Relaxed structures from a DFT study of the step Si-H* + SiCl4 → Si-SiCl3* + HCl on Si(100)-(2×1), with one H on each dimer atom

They can include metastable forms, forms that only their symmetry keeps from distorting, and reference structures, such as a clean host or a free molecule. Many lattices were held, and may come from another functional. Learned potentials proposed many of the starting structures, and made any amorphous part.

A slab (3 Cl, 23 H and 57 Si atoms), relaxed in r2SCAN+rVV10 with the first 32 atoms held:
83
Lattice="10.8715 0 0 0 10.8715 0 0 0 22" pbc="T T F"
H 0.806 0.806 4.755
H 6.239 0.804 4.75
H 1.912 1.912 4.755
H 7.35 1.914 4.75
H 3.524 3.524 4.755
H 8.957 3.522 4.75
H 4.63 4.63 4.755
H 10.068 4.632 4.75
H 0.804 6.239 4.75
H 6.242 6.242 4.755
H 7.348 7.348 4.755
H 1.914 7.35 4.75
H 3.522 8.957 4.75
H 8.959 8.959 4.755
H 4.632 10.068 4.75
H 10.066 10.066 4.755
Si 0 0 5.678
Si 5.436 0 5.678
Si 2.718 2.718 5.678
Si 8.154 2.718 5.678
Si 0 5.436 5.678
Si 5.436 5.436 5.678
Si 2.718 8.154 5.678
Si 8.154 8.154 5.678
Si 4.077 1.359 7.037
Si 9.513 1.359 7.037
Si 1.359 4.077 7.037
Si 6.795 4.077 7.037
Si 4.077 6.795 7.037
Si 9.513 6.795 7.037
Si 1.359 9.513 7.037
Si 6.795 9.513 7.037
Si 8.13 0.024 8.396
Si 5.461 2.692 8.392
Si 10.847 2.739 8.39
Si 8.176 5.412 8.392
Si 2.694 5.46 8.392
Si 0.019 8.134 8.394
Si 5.413 8.178 8.391
Si 2.744 10.848 8.391
Si 1.361 1.359 9.66
Si 4.08 4.075 9.66
Si 6.793 6.796 9.665
Si 9.51 9.515 9.675
Si 6.795 1.358 9.839
Si 9.506 4.069 9.829
Si 1.356 6.799 9.829
Si 4.085 9.517 9.832
Si 0.007 0.003 10.982
Si 2.72 2.717 10.97
Si 5.439 5.43 10.975
Si 8.146 8.155 10.988
Si 5.436 0.006 11.247
Si 8.149 2.717 11.245
Si 10.864 5.431 11.217
Si 2.723 8.159 11.222
Si 1.432 4.002 12.448
Si 4.153 6.719 12.45
Si 9.605 1.291 12.481
Si 3.992 1.443 12.477
Si 6.711 4.154 12.484
Si 9.425 6.853 12.46
Si 6.859 9.428 12.497
Si 1.299 9.596 12.468
Si 2.209 0.515 13.704
Si 0.518 2.231 13.696
Si 4.901 3.246 13.689
Si 3.206 4.946 13.667
Si 7.641 5.942 13.703
Si 5.924 7.632 13.7
Si 10.395 8.621 13.658
Si 8.704 10.33 13.663
H 2.596 0.136 15.094
H 0.143 2.659 15.072
H 5.232 2.898 15.096
H 2.823 5.328 15.058
H 8.026 5.566 15.094
H 5.495 7.992 15.079
H 10.751 8.25 15.058
Si 8.485 10.722 15.942
Cl 7.337 1.479 16.405
Cl 10.344 0.165 16.754
Cl 7.692 9.089 16.889

A slab (3 Cl, 23 H and 57 Si atoms), relaxed in rev-vdW-DF2 with the first 32 atoms held:
83
Lattice="10.8715 0 0 0 10.8715 0 0 0 22" pbc="T T F"
H 0.806 0.806 4.755
H 6.239 0.804 4.75
H 1.912 1.912 4.755
H 7.35 1.914 4.75
H 3.524 3.524 4.755
H 8.957 3.522 4.75
H 4.63 4.63 4.755
H 10.068 4.632 4.75
H 0.804 6.239 4.75
H 6.242 6.242 4.755
H 7.348 7.348 4.755
H 1.914 7.35 4.75
H 3.522 8.957 4.75
H 8.959 8.959 4.755
H 4.632 10.068 4.75
H 10.066 10.066 4.755
Si 0 0 5.678
Si 5.436 0 5.678
Si 2.718 2.718 5.678
Si 8.154 2.718 5.678
Si 0 5.436 5.678
Si 5.436 5.436 5.678
Si 2.718 8.154 5.678
Si 8.154 8.154 5.678
Si 4.077 1.359 7.037
Si 9.513 1.359 7.037
Si 1.359 4.077 7.037
Si 6.795 4.077 7.037
Si 4.077 6.795 7.037
Si 9.513 6.795 7.037
Si 1.359 9.513 7.037
Si 6.795 9.513 7.037
Si 8.131 0.023 8.407
Si 5.462 2.692 8.403
Si 10.847 2.739 8.4
Si 8.176 5.412 8.403
Si 2.695 5.459 8.403
Si 0.019 8.134 8.405
Si 5.414 8.177 8.401
Si 2.744 10.848 8.401
Si 1.361 1.359 9.681
Si 4.08 4.074 9.681
Si 6.793 6.795 9.685
Si 9.51 9.514 9.697
Si 9.505 4.068 9.847
Si 1.356 6.798 9.847
Si 4.085 9.518 9.849
Si 6.796 1.357 9.857
Si 0.009 0.003 11.014
Si 2.72 2.716 11.002
Si 5.44 5.429 11.006
Si 8.145 8.154 11.02
Si 10.863 5.43 11.241
Si 2.723 8.159 11.245
Si 5.436 0.006 11.272
Si 8.148 2.717 11.272
Si 9.605 1.295 12.518
Si 3.994 1.441 12.516
Si 1.429 4.004 12.485
Si 6.713 4.152 12.525
Si 4.151 6.722 12.485
Si 9.427 6.848 12.499
Si 6.854 9.429 12.535
Si 1.304 9.594 12.506
Si 0.516 2.235 13.747
Si 4.901 3.245 13.738
Si 3.2 4.952 13.715
Si 10.403 8.613 13.706
Si 8.705 10.329 13.703
Si 2.214 0.512 13.756
Si 7.643 5.938 13.756
Si 5.919 7.634 13.751
H 0.133 2.673 15.131
H 2.809 5.342 15.115
H 5.48 8.003 15.138
H 10.764 8.237 15.117
H 2.609 0.125 15.154
H 5.236 2.89 15.156
H 8.037 5.555 15.157
Si 8.48 10.731 15.991
Cl 7.333 1.511 16.454
Cl 10.355 0.17 16.813
Cl 7.67 9.093 16.955

A slab (3 Cl, 23 H and 57 Si atoms), relaxed in PBEsol with the first 32 atoms held:
83
Lattice="10.8715 0 0 0 10.8715 0 0 0 22" pbc="T T F"
H 0.806 0.806 4.755
H 6.239 0.804 4.75
H 1.912 1.912 4.755
H 7.35 1.914 4.75
H 3.524 3.524 4.755
H 8.957 3.522 4.75
H 4.63 4.63 4.755
H 10.068 4.632 4.75
H 0.804 6.239 4.75
H 6.242 6.242 4.755
H 7.348 7.348 4.755
H 1.914 7.35 4.75
H 3.522 8.957 4.75
H 8.959 8.959 4.755
H 4.632 10.068 4.75
H 10.066 10.066 4.755
Si 0 0 5.678
Si 5.436 0 5.678
Si 2.718 2.718 5.678
Si 8.154 2.718 5.678
Si 0 5.436 5.678
Si 5.436 5.436 5.678
Si 2.718 8.154 5.678
Si 8.154 8.154 5.678
Si 4.077 1.359 7.037
Si 9.513 1.359 7.037
Si 1.359 4.077 7.037
Si 6.795 4.077 7.037
Si 4.077 6.795 7.037
Si 9.513 6.795 7.037
Si 1.359 9.513 7.037
Si 6.795 9.513 7.037
Si 8.129 0.025 8.394
Si 5.463 2.691 8.391
Si 10.846 2.741 8.389
Si 8.178 5.411 8.392
Si 2.693 5.461 8.391
Si 0.02 8.133 8.393
Si 5.412 8.179 8.39
Si 2.745 10.846 8.391
Si 1.36 1.359 9.658
Si 4.079 4.076 9.657
Si 6.794 6.797 9.662
Si 9.509 9.515 9.672
Si 6.795 1.358 9.838
Si 9.508 4.07 9.829
Si 1.357 6.798 9.829
Si 4.084 9.516 9.832
Si 0.005 0.003 10.982
Si 2.72 2.717 10.969
Si 5.438 5.432 10.973
Si 8.146 8.156 10.987
Si 5.436 0.005 11.242
Si 8.149 2.717 11.24
Si 10.867 5.431 11.217
Si 2.722 8.158 11.221
Si 1.433 4.003 12.448
Si 9.604 1.294 12.477
Si 3.994 1.441 12.47
Si 6.712 4.154 12.475
Si 4.153 6.719 12.45
Si 9.427 6.854 12.458
Si 6.856 9.428 12.491
Si 1.298 9.595 12.464
Si 2.207 0.516 13.693
Si 0.522 2.225 13.689
Si 4.906 3.243 13.679
Si 3.214 4.939 13.664
Si 7.639 5.943 13.692
Si 5.93 7.629 13.694
Si 10.39 8.629 13.655
Si 8.7 10.332 13.657
H 2.592 0.138 15.098
H 0.148 2.642 15.085
H 5.254 2.882 15.096
H 2.833 5.319 15.07
H 8.024 5.566 15.098
H 5.515 7.991 15.092
H 10.744 8.264 15.072
Si 8.476 10.719 15.945
Cl 7.316 1.47 16.432
Cl 10.339 0.171 16.759
Cl 7.685 9.077 16.895
